Relaxed point defects in Nb2C (P-3m1)

Each is one defect in a periodic cell, named by the atoms that it adds and removes. Nearby atoms may have rearranged, and its site needn't be the most stable one. Unless it was free, the lattice is the bulk crystal's, which may come from another functional.

Ru in place of one Nb atom (C18Nb35Ru), relaxed in r2SCAN:
54
Lattice="-9.3998 0 0 4.6999 -8.1405 0 0 0 9.9658" pbc="T T T"
C -1.577 -8.134 0.003
C 1.577 -8.134 0.003
C -3.119 -5.419 0.003
C 0 -5.431 0.015
C 3.119 -5.419 0.003
C -7.83 -2.711 0.015
C -4.7 -2.725 0.003
C -1.57 -2.711 0.015
C 0 -0.016 0.003
Ru -4.7 -6.331 1.147
Nb -4.7 -0.904 1.219
Nb -1.594 -6.329 1.255
Nb 1.594 -6.329 1.255
Nb -6.256 -3.643 1.255
Nb -3.144 -3.643 1.255
Nb 0 -3.618 1.255
Nb -7.849 -0.883 1.255
Nb -1.551 -0.883 1.255
Nb -3.151 -7.226 3.716
Nb 0 -7.232 3.723
Nb 3.151 -7.226 3.716
Nb -4.7 -4.543 3.716
Nb -1.564 -4.521 3.748
Nb 1.564 -4.521 3.748
Nb -6.27 -1.811 3.723
Nb -3.13 -1.811 3.723
Nb 0 -1.813 3.748
C -1.572 -8.137 4.97
C 1.572 -8.137 4.97
C -3.134 -5.427 4.977
C 0 -5.428 4.99
C 3.134 -5.427 4.977
C -7.832 -2.713 4.99
C -4.7 -2.72 4.97
C -1.568 -2.713 4.99
C 0 0.001 4.977
Nb -4.7 -6.331 6.231
Nb -1.572 -6.335 6.226
Nb 1.572 -6.335 6.226
Nb -6.261 -3.621 6.226
Nb -3.138 -3.621 6.226
Nb 0 -3.618 6.245
Nb -7.833 -0.899 6.226
Nb -4.7 -0.904 6.221
Nb -1.567 -0.899 6.226
Nb -3.145 -7.229 8.745
Nb 0 -7.234 8.727
Nb 3.145 -7.229 8.745
Nb -4.7 -4.536 8.745
Nb -1.566 -4.522 8.726
Nb 1.566 -4.522 8.726
Nb -6.268 -1.81 8.727
Nb -3.131 -1.81 8.727
Nb 0 -1.809 8.726
